Relaxed crystal structures

Na3ZnSn(PO4)3 (Cc), relaxed in HSE06:
{"group": "Cc", "cell": {"a": 15.201, "b": 8.85, "c": 9.019, "beta": 123.28}, "sites": [["Na", "4a", 0, 0.0566, 0], ["Na", "4a", 0.138, 0.3313, 0.7597], ["Na", "4a", 0.3486, 0.1143, 1.0812], ["Zn", "4a", 0.4296, 0.2411, 0.8634], ["Sn", "4a", 0.235, 0.2528, 0.2719], ["P", "4a", 0.1945, 0.1047, 0.586], ["P", "4a", 0.3322, 0.4572, 1.0743], ["P", "4a", 0.478, 0.1136, 0.5655], ["O", "4a", 0.0773, 0.2919, 1.1202], ["O", "4a", 0.0868, 0.1656, 0.5252], ["O", "4a", 0.1936, 0.0711, 1.1026], ["O", "4a", 0.2219, 0.1248, 0.4447], ["O", "4a", 0.251, 0.3519, 1.0799], ["O", "4a", 0.2604, 0.4532, 0.3977], ["O", "4a", 0.2764, 0.1738, 0.764], ["O", "4a", 0.3913, 0.1956, 0.3895], ["O", "4a", 0.3886, 0.4411, 0.7329], ["O", "4a", 0.41, 0.3595, 1.0614], ["O", "4a", 0.4491, 0.1201, 0.7001], ["O", "4a", 0.4912, 0.0507, 1.035]]}

BaSn(BO3)2 (R-3), relaxed in HSE06:
{"group": "R-3", "cell": {"a": 5.026, "c": 17.708}, "sites": [["Ba", "3a", 0, 0, 0], ["Sn", "3b", 0, 0, 0.5], ["B", "6c", 0, 0, 0.2312], ["O", "18f", 0.2337, -0.0661, 0.2352]]}

Lu6MgSnO12 (R-3), relaxed in HSE06:
{"group": "R-3", "cell": {"a": 14.509, "c": 17.77}, "sites": [["Sn", "3a", 0, 0, 0], ["Sn", "9d", 0.5, 0, 0.5], ["Mg", "3b", 0, 0, 0.5], ["Mg", "9e", 0.5, 0, 0], ["Lu", "18f", 0.1074, 0.9248, 0.1812], ["Lu", "18f", 0.1065, 0.9317, 0.6758], ["Lu", "18f", 0.2286, 0.2422, 0.9887], ["Lu", "18f", 0.2238, 0.2339, 0.4875], ["O", "18f", 0.0773, 0.1472, 0.0571], ["O", "18f", 0.0818, 0.1526, 0.5582], ["O", "18f", 0.1495, 0.8083, 0.2111], ["O", "18f", 0.4947, 0.7642, 0.3645], ["O", "18f", 0.2716, 0.2722, 0.3677], ["O", "18f", 0.1485, 0.8046, 0.7163], ["O", "18f", 0.5078, 0.7735, 0.8586], ["O", "18f", 0.2685, 0.2764, 0.8666]]}

Lu6MgSnO12 (Pa-3), no spin, relaxed in HSE06:
{"group": "Pa-3", "cell": {"a": 10.267}, "sites": [["Sn", "4a", 0, 0, 0], ["Mg", "4b", 0.5, 0.5, 0.5], ["Lu", "24d", 0.2857, 0.0035, 0.2473], ["O", "24d", 0.135, 0.1248, 0.9133], ["O", "24d", 0.6399, 0.633, 0.4006]]}

La2MgSnO6 (P21/c), relaxed in HSE06:
{"group": "P2_1/n", "cell": {"a": 5.619, "b": 5.741, "c": 8.021, "beta": 89.84}, "sites": [["La", "4e", 0.9878, 0.045, 0.2496], ["Mg", "2c", 0, 0.5, 0], ["Sn", "2b", 0.5, 0, 0], ["O", "4e", 0.0939, 0.4705, 0.2523], ["O", "4e", 0.7036, 0.2908, 0.051], ["O", "4e", 0.7087, 0.2955, 0.4505]]}

Ba3LuSnTaO9 (P3m1), relaxed in HSE06:
{"group": "P3m1", "cell": {"a": 5.893, "c": 7.235}, "sites": [["Lu", "1a", 0, 0, 0], ["Ta", "1b", "1/3", "2/3", 0.336], ["Sn", "1c", "2/3", "1/3", 0.6669], ["Ba", "1c", "2/3", "1/3", 0.1632], ["Ba", "1a", 0, 0, 0.5097], ["Ba", "1b", "1/3", "2/3", 0.8322], ["O", "3d", 0.1758, 0.8242, 0.1845], ["O", "3d", 0.4968, 0.5032, 0.4992], ["O", "3d", 0.829, 0.171, 0.828]]}

Ba2LuTaO6 (Fm-3m), no spin, relaxed in HSE06:
{"group": "Fm-3m", "cell": {"a": 8.384}, "sites": [["Ba", "8c", 0.25, 0.25, 0.25], ["Lu", "4a", 0, 0, 0], ["Ta", "4b", 0.5, 0.5, 0.5], ["O", "24e", 0.2626, 0, 0]]}

CaLu6SnO12 (R3), relaxed in HSE06:
{"group": "R3", "cell": {"a": 5.634, "c": 29.518}, "sites": [["Sn", "3a", 0, 0, 0.0736], ["Lu", "3a", 0, 0, 0.1786], ["Lu", "3a", 0, 0, 0.3224], ["Ca", "3a", 0, 0, 0.4304], ["Lu", "3a", 0, 0, 0.5717], ["Lu", "3a", 0, 0, 0.6797], ["Lu", "3a", 0, 0, 0.8205], ["Lu", "3a", 0, 0, 0.9296], ["O", "9b", 0.7365, 0.0296, 0.1219], ["O", "9b", 0.3274, 0.0301, 0.3735], ["O", "9b", 0.7093, 0.0056, 0.625], ["O", "9b", 0.2963, 0.0032, 0.8744]]}

Lu2O3 (R-3c), no spin, relaxed in HSE06:
{"group": "R-3c", "cell": {"a": 5.648, "c": 14.897}, "sites": [["Lu", "12c", 0, 0, 0.3571], ["O", "18e", 0.2946, 0, 0.25]]}

Lu6CdSnO12 (R3), relaxed in HSE06:
{"group": "R3", "cell": {"a": 5.626, "c": 29.421}, "sites": [["Sn", "3a", 0, 0, 0.0739], ["Lu", "3a", 0, 0, 0.1797], ["Lu", "3a", 0, 0, 0.3241], ["Cd", "3a", 0, 0, 0.4322], ["Lu", "3a", 0, 0, 0.5715], ["Lu", "3a", 0, 0, 0.6795], ["Lu", "3a", 0, 0, 0.8202], ["Lu", "3a", 0, 0, 0.9301], ["O", "9b", 0.7301, 0.0196, 0.1223], ["O", "9b", 0.3304, 0.0295, 0.3738], ["O", "9b", 0.7101, 0.0079, 0.6251], ["O", "9b", 0.2944, 0.0029, 0.8744]]}

Lu6CdSnO12 (R3), relaxed in r2SCAN:
{"group": "R3", "cell": {"a": 5.618, "c": 29.341}, "sites": [["Sn", "3a", 0, 0, 0.0738], ["Lu", "3a", 0, 0, 0.18], ["Lu", "3a", 0, 0, 0.3238], ["Cd", "3a", 0, 0, 0.4322], ["Lu", "3a", 0, 0, 0.5713], ["Lu", "3a", 0, 0, 0.6795], ["Lu", "3a", 0, 0, 0.8203], ["Lu", "3a", 0, 0, 0.9302], ["O", "9b", 0.7305, 0.0209, 0.1225], ["O", "9b", 0.3289, 0.0281, 0.3736], ["O", "9b", 0.7097, 0.0076, 0.625], ["O", "9b", 0.2947, 0.0029, 0.8745]]}

Lu6HgSnO12 (R3), relaxed in HSE06:
{"group": "R3", "cell": {"a": 5.651, "c": 29.332}, "sites": [["Sn", "3a", 0, 0, 0.0726], ["Lu", "3a", 0, 0, 0.1805], ["Lu", "3a", 0, 0, 0.3256], ["Hg", "3a", 0, 0, 0.4389], ["Lu", "3a", 0, 0, 0.5717], ["Lu", "3a", 0, 0, 0.6791], ["Lu", "3a", 0, 0, 0.8207], ["Lu", "3a", 0, 0, 0.9309], ["O", "9b", 0.739, 0.0277, 0.1221], ["O", "9b", 0.3358, 0.0303, 0.3727], ["O", "9b", 0.7106, 0.0101, 0.6246], ["O", "9b", 0.2948, 0.0041, 0.8741]]}

Lu6CdSnO12 (Pcca), relaxed in HSE06:
{"group": "Pcca", "cell": {"a": 10.38, "b": 10.247, "c": 10.395}, "sites": [["Sn", "4a", 0, 0, 0], ["Cd", "4d", 0.25, 0, 0.2835], ["Lu", "4b", 0, 0.5, 0], ["Lu", "4e", 0.25, 0.5, 0.2178], ["Lu", "4c", 0, 0.2814, 0.25], ["Lu", "4c", 0, 0.7904, 0.25], ["Lu", "8f", 0.2841, 0.246, 0.0029], ["O", "8f", 0.9193, 0.1292, 0.128], ["O", "8f", 0.1247, 0.1383, 0.9121], ["O", "8f", 0.1318, 0.9115, 0.1247], ["O", "8f", 0.4023, 0.6332, 0.6432], ["O", "8f", 0.6313, 0.6406, 0.4007], ["O", "8f", 0.6426, 0.3992, 0.6287]]}

Lu6CdSnO12 (C2/c), relaxed in HSE06:
{"group": "I2/a", "cell": {"a": 10.363, "b": 10.39, "c": 10.275, "beta": 89.84}, "sites": [["Sn", "4a", 0, 0, 0], ["Cd", "4e", 0.25, 0.7822, 0], ["Lu", "4e", 0.25, 0.2835, 0], ["Lu", "4b", 0, 0.5, 0], ["Lu", "8f", -0.0021, 0.2489, 0.2853], ["Lu", "8f", 0.2843, 0.0018, 0.2468], ["O", "8f", 0.9188, 0.129, 0.1285], ["O", "8f", 0.1229, 0.9149, 0.1384], ["O", "8f", 0.1338, 0.1272, 0.9133], ["O", "8f", 0.9022, 0.6415, 0.867], ["O", "8f", 0.1322, 0.3983, 0.8594], ["O", "8f", 0.1408, 0.627, 0.1042]]}

Lu6CdSnO12 (P1), relaxed in HSE06:
{"group": "P1", "cell": {"a": 6.521, "b": 6.526, "c": 6.543, "alpha": 91.89, "beta": 92.22, "gamma": 92.26}, "sites": [["Lu", "1a", 0, 0, 0], ["Lu", "1a", 0.0643, 0.5564, 0.2539], ["Lu", "1a", 0.248, 0.0652, 0.5629], ["Lu", "1a", 0.4373, 0.7432, 0.9334], ["Lu", "1a", 0.563, 0.2508, 0.065], ["Lu", "1a", 0.7474, 0.9319, 0.4387], ["Cd", "1a", 0.9392, 0.4411, 0.75], ["Sn", "1a", 0.5037, 0.4953, 0.5009], ["O", "1a", 0.0685, 0.9023, 0.3199], ["O", "1a", 0.1017, 0.6856, 0.9432], ["O", "1a", 0.2013, 0.4012, 0.5251], ["O", "1a", 0.3193, 0.0662, 0.9033], ["O", "1a", 0.4109, 0.5307, 0.1966], ["O", "1a", 0.4629, 0.8007, 0.5914], ["O", "1a", 0.5337, 0.1916, 0.4064], ["O", "1a", 0.5799, 0.4613, 0.804], ["O", "1a", 0.6803, 0.9274, 0.095], ["O", "1a", 0.7972, 0.5944, 0.4552], ["O", "1a", 0.9003, 0.3085, 0.0882], ["O", "1a", 0.9305, 0.0796, 0.6828]]}
